Relaxed structures: Fm-3m LiCl(100) on P63/mmc InSe(0001)

8 cells of LiCl(100) on 7 of InSe(0001), with [01-1] along [1-100]; the film is strained by −2.0% and −3.0% in the plane and +1.9% along its normal. The learned potential PET-MAD placed the film on the substrate, for up to three pairs of terminations. DFT then relaxed up to 6 Å on each side of the interface, with the rest of the substrate held and the rest of the film rigid, and the same atoms of each slab alone.

The interface (64 Cl, 42 In, 64 Li and 42 Se atoms), relaxed in r2SCAN+rVV10:
212
Lattice="0 6.9726 0 -14.0897 -3.4863 0 0 0 57.6" pbc="T T F"
Se -14.083 -1.156 7.042
Se -10.058 -1.156 7.042
Se -6.032 -1.156 7.042
Se -12.07 2.33 7.042
Se -8.045 2.33 7.042
Se -4.019 2.33 7.042
Se -2.006 5.816 7.042
In -12.071 -2.317 8.311
In -14.084 1.17 8.311
In -10.058 1.17 8.311
In -6.033 1.17 8.311
In -2.007 1.17 8.311
In -8.045 4.656 8.311
In -4.02 4.656 8.311
In -12.077 -2.324 11.109
In -10.064 1.162 11.109
In -6.038 1.162 11.109
In -2.013 1.162 11.109
In -8.051 4.648 11.109
In -4.026 4.648 11.109
In 0 4.648 11.109
Se -10.064 -1.162 12.377
Se -6.038 -1.162 12.377
Se -12.077 2.324 12.377
Se -8.051 2.324 12.377
Se -4.026 2.324 12.377
Se 0 2.324 12.377
Se -2.013 5.81 12.377
Se -12.077 -2.324 15.506
Se -10.064 1.162 15.506
Se -6.038 1.162 15.506
Se -2.013 1.162 15.506
Se -8.051 4.648 15.506
Se -4.026 4.648 15.506
Se 0 4.648 15.506
In -10.064 -1.162 16.773
In -6.038 -1.162 16.773
In -12.077 2.324 16.773
In -8.051 2.324 16.773
In -4.026 2.324 16.773
In 0 2.324 16.773
In -2.013 5.81 16.773
In -10.064 -1.162 19.564
In -6.038 -1.162 19.564
In -12.077 2.324 19.564
In -8.051 2.324 19.564
In -4.026 2.324 19.564
In 0 2.324 19.564
In -2.013 5.81 19.564
Se -12.077 -2.324 20.832
Se -10.064 1.162 20.832
Se -6.038 1.162 20.832
Se -2.013 1.162 20.832
Se -8.051 4.648 20.832
Se -4.026 4.648 20.832
Se 0 4.648 20.832
Se -10.064 -1.162 23.961
Se -6.038 -1.162 23.961
Se -12.077 2.324 23.961
Se -8.051 2.324 23.961
Se -4.026 2.324 23.961
Se 0 2.324 23.961
Se -2.013 5.81 23.961
In -12.075 -2.325 25.226
In -10.068 1.163 25.23
In -6.042 1.16 25.227
In -2.014 1.16 25.227
In -8.048 4.65 25.228
In -4.025 4.652 25.232
In -0.001 4.652 25.232
In -12.071 -2.352 28.021
In -10.08 1.144 28.023
In -6.051 1.137 28.022
In -2.016 1.132 28.023
In -8.04 4.63 28.022
In -4.02 4.638 28.027
In -0.007 4.64 28.027
Se -14.084 -1.176 29.262
Se -10.051 -1.179 29.272
Se -6.027 -1.177 29.297
Se -12.089 2.309 29.301
Se -8.073 2.308 29.276
Se -4.038 2.309 29.262
Se -2.014 5.794 29.31
Cl -10.773 0.596 32.403
Cl -7.25 0.593 32.405
Cl -3.728 0.59 32.401
Cl -0.205 0.589 32.399
Cl -10.774 4.08 32.404
Cl -7.252 4.083 32.401
Cl -3.732 4.088 32.396
Cl -0.205 4.088 32.397
Li -5.505 -1.145 32.55
Li -12.523 2.343 32.542
Li -1.972 5.824 32.525
Li -12.545 -1.15 32.59
Li -9.026 -1.15 32.573
Li -8.995 2.343 32.568
Li -5.482 2.342 32.588
Li -1.97 2.341 32.594
Li -10.775 0.602 34.947
Cl -12.536 -1.144 35.021
Cl -9.013 -1.146 35.02
Cl -5.491 -1.145 35.019
Li -7.254 0.595 34.965
Li -3.728 0.593 34.961
Li -0.208 0.591 34.96
Cl -12.532 2.342 35.018
Cl -9.01 2.34 35.02
Cl -5.487 2.342 35.022
Cl -1.966 2.342 35.021
Li -10.777 4.081 34.974
Li -7.251 4.088 34.969
Li -3.729 4.094 34.962
Li -0.207 4.097 34.953
Cl -1.968 5.827 35.015
Li -12.535 -1.143 37.586
Li -9.012 -1.143 37.586
Li -5.49 -1.143 37.586
Cl -10.773 0.6 37.586
Cl -7.251 0.6 37.586
Cl -3.729 0.6 37.586
Cl -0.206 0.6 37.586
Li -12.535 2.343 37.586
Li -9.012 2.343 37.586
Li -5.49 2.343 37.586
Li -1.967 2.343 37.586
Cl -10.773 4.087 37.586
Cl -7.251 4.087 37.586
Cl -3.729 4.087 37.586
Cl -0.206 4.087 37.586
Li -1.967 5.83 37.586
Cl -12.535 -1.143 40.177
Cl -9.012 -1.143 40.177
Cl -5.49 -1.143 40.177
Li -10.773 0.6 40.177
Li -7.251 0.6 40.177
Li -3.729 0.6 40.177
Li -0.206 0.6 40.177
Cl -12.535 2.343 40.177
Cl -9.012 2.343 40.177
Cl -5.49 2.343 40.177
Cl -1.967 2.343 40.177
Li -10.773 4.087 40.177
Li -7.251 4.087 40.177
Li -3.729 4.087 40.177
Li -0.206 4.087 40.177
Cl -1.967 5.83 40.177
Li -12.535 -1.143 42.768
Li -9.012 -1.143 42.768
Li -5.49 -1.143 42.768
Cl -10.773 0.6 42.768
Cl -7.251 0.6 42.768
Cl -3.729 0.6 42.768
Cl -0.206 0.6 42.768
Li -12.535 2.343 42.768
Li -9.012 2.343 42.768
Li -5.49 2.343 42.768
Li -1.967 2.343 42.768
Cl -10.773 4.087 42.768
Cl -7.251 4.087 42.768
Cl -3.729 4.087 42.768
Cl -0.206 4.087 42.768
Li -1.967 5.83 42.768
Cl -12.535 -1.143 45.358
Cl -9.012 -1.143 45.358
Cl -5.49 -1.143 45.358
Li -10.773 0.6 45.358
Li -7.251 0.6 45.358
Li -3.729 0.6 45.358
Li -0.206 0.6 45.358
Cl -12.535 2.343 45.358
Cl -9.012 2.343 45.358
Cl -5.49 2.343 45.358
Cl -1.967 2.343 45.358
Li -10.773 4.087 45.358
Li -7.251 4.087 45.358
Li -3.729 4.087 45.358
Li -0.206 4.087 45.358
Cl -1.967 5.83 45.358
Cl -10.773 0.598 47.919
Cl -7.251 0.598 47.919
Cl -3.728 0.598 47.919
Cl -0.206 0.598 47.919
Cl -10.773 4.084 47.919
Cl -7.251 4.084 47.919
Cl -3.728 4.085 47.919
Cl -0.206 4.085 47.919
Li -12.529 -1.139 47.986
Li -9.007 -1.139 47.986
Li -5.484 -1.139 47.986
Li -12.529 2.347 47.986
Li -9.007 2.347 47.986
Li -5.484 2.347 47.986
Li -1.962 2.347 47.986
Li -1.962 5.833 47.986
Li -10.771 0.601 50.372
Li -7.249 0.601 50.372
Li -3.727 0.601 50.372
Li -0.204 0.601 50.372
Li -10.771 4.088 50.372
Li -7.249 4.088 50.372
Li -3.727 4.088 50.372
Li -0.204 4.088 50.372
Cl -12.532 -1.146 50.558
Cl -9.01 -1.146 50.558
Cl -5.487 -1.146 50.558
Cl -12.532 2.34 50.558
Cl -9.01 2.34 50.558
Cl -5.487 2.34 50.558
Cl -1.965 2.34 50.558
Cl -1.965 5.827 50.558

The strained slab of Fm-3m LiCl(100) alone (64 Cl and 64 Li atoms), relaxed in r2SCAN+rVV10:
128
Lattice="0 6.9726 0 -14.0897 -3.4863 0 0 0 32" pbc="T T F"
Cl -10.773 0.597 6.913
Cl -7.252 0.596 6.915
Cl -3.727 0.596 6.911
Cl -0.204 0.595 6.913
Cl -10.771 4.083 6.91
Cl -7.248 4.084 6.911
Cl -3.726 4.081 6.913
Cl -0.205 4.086 6.914
Li -12.536 -1.145 7.107
Li -9.018 -1.146 7.106
Li -5.49 -1.139 7.106
Li -12.529 2.347 7.103
Li -9.005 2.344 7.106
Li -5.487 2.347 7.109
Li -1.969 2.347 7.106
Li -1.968 5.826 7.105
Li -10.774 0.602 9.463
Li -7.249 0.601 9.473
Li -3.729 0.601 9.474
Li -0.206 0.6 9.469
Li -10.774 4.086 9.487
Li -7.251 4.09 9.474
Li -3.725 4.088 9.481
Li -0.205 4.089 9.47
Cl -12.533 -1.144 9.555
Cl -9.011 -1.144 9.555
Cl -5.487 -1.143 9.554
Cl -12.534 2.342 9.554
Cl -9.011 2.343 9.555
Cl -5.489 2.342 9.554
Cl -1.966 2.341 9.553
Cl -1.967 5.829 9.555
Li -12.535 -1.143 12.118
Li -9.012 -1.143 12.118
Li -5.49 -1.143 12.118
Cl -10.773 0.6 12.118
Cl -7.251 0.6 12.118
Cl -3.729 0.6 12.118
Cl -0.206 0.6 12.118
Li -12.535 2.343 12.118
Li -9.012 2.343 12.118
Li -5.49 2.343 12.118
Li -1.967 2.343 12.118
Cl -10.773 4.087 12.118
Cl -7.251 4.087 12.118
Cl -3.729 4.087 12.118
Cl -0.206 4.087 12.118
Li -1.967 5.83 12.118
Cl -12.535 -1.143 14.709
Cl -9.012 -1.143 14.709
Cl -5.49 -1.143 14.709
Li -10.773 0.6 14.709
Li -7.251 0.6 14.709
Li -3.729 0.6 14.709
Li -0.206 0.6 14.709
Cl -12.535 2.343 14.709
Cl -9.012 2.343 14.709
Cl -5.49 2.343 14.709
Cl -1.967 2.343 14.709
Li -10.773 4.087 14.709
Li -7.251 4.087 14.709
Li -3.729 4.087 14.709
Li -0.206 4.087 14.709
Cl -1.967 5.83 14.709
Li -12.535 -1.143 17.3
Li -9.012 -1.143 17.3
Li -5.49 -1.143 17.3
Cl -10.773 0.6 17.3
Cl -7.251 0.6 17.3
Cl -3.729 0.6 17.3
Cl -0.206 0.6 17.3
Li -12.535 2.343 17.3
Li -9.012 2.343 17.3
Li -5.49 2.343 17.3
Li -1.967 2.343 17.3
Cl -10.773 4.087 17.3
Cl -7.251 4.087 17.3
Cl -3.729 4.087 17.3
Cl -0.206 4.087 17.3
Li -1.967 5.83 17.3
Cl -12.535 -1.143 19.89
Cl -9.012 -1.143 19.89
Cl -5.49 -1.143 19.89
Li -10.773 0.6 19.89
Li -7.251 0.6 19.89
Li -3.729 0.6 19.89
Li -0.206 0.6 19.89
Cl -12.535 2.343 19.89
Cl -9.012 2.343 19.89
Cl -5.49 2.343 19.89
Cl -1.967 2.343 19.89
Li -10.773 4.087 19.89
Li -7.251 4.087 19.89
Li -3.729 4.087 19.89
Li -0.206 4.087 19.89
Cl -1.967 5.83 19.89
Li -12.529 -1.139 22.519
Li -9.007 -1.139 22.519
Li -5.484 -1.139 22.519
Cl -10.773 0.598 22.451
Cl -7.251 0.598 22.451
Cl -3.728 0.598 22.451
Cl -0.206 0.598 22.451
Li -12.529 2.347 22.519
Li -9.007 2.347 22.519
Li -5.484 2.347 22.519
Li -1.962 2.347 22.519
Cl -10.773 4.084 22.451
Cl -7.251 4.084 22.451
Cl -3.728 4.085 22.451
Cl -0.206 4.085 22.451
Li -1.962 5.833 22.519
Li -10.771 0.601 24.904
Li -7.249 0.601 24.904
Li -3.727 0.601 24.904
Li -0.204 0.601 24.904
Li -10.771 4.088 24.904
Li -7.249 4.088 24.904
Li -3.727 4.088 24.904
Li -0.204 4.088 24.904
Cl -12.532 -1.146 25.09
Cl -9.01 -1.146 25.09
Cl -5.487 -1.146 25.09
Cl -12.532 2.34 25.09
Cl -9.01 2.34 25.09
Cl -5.487 2.34 25.09
Cl -1.965 2.34 25.09
Cl -1.965 5.827 25.09
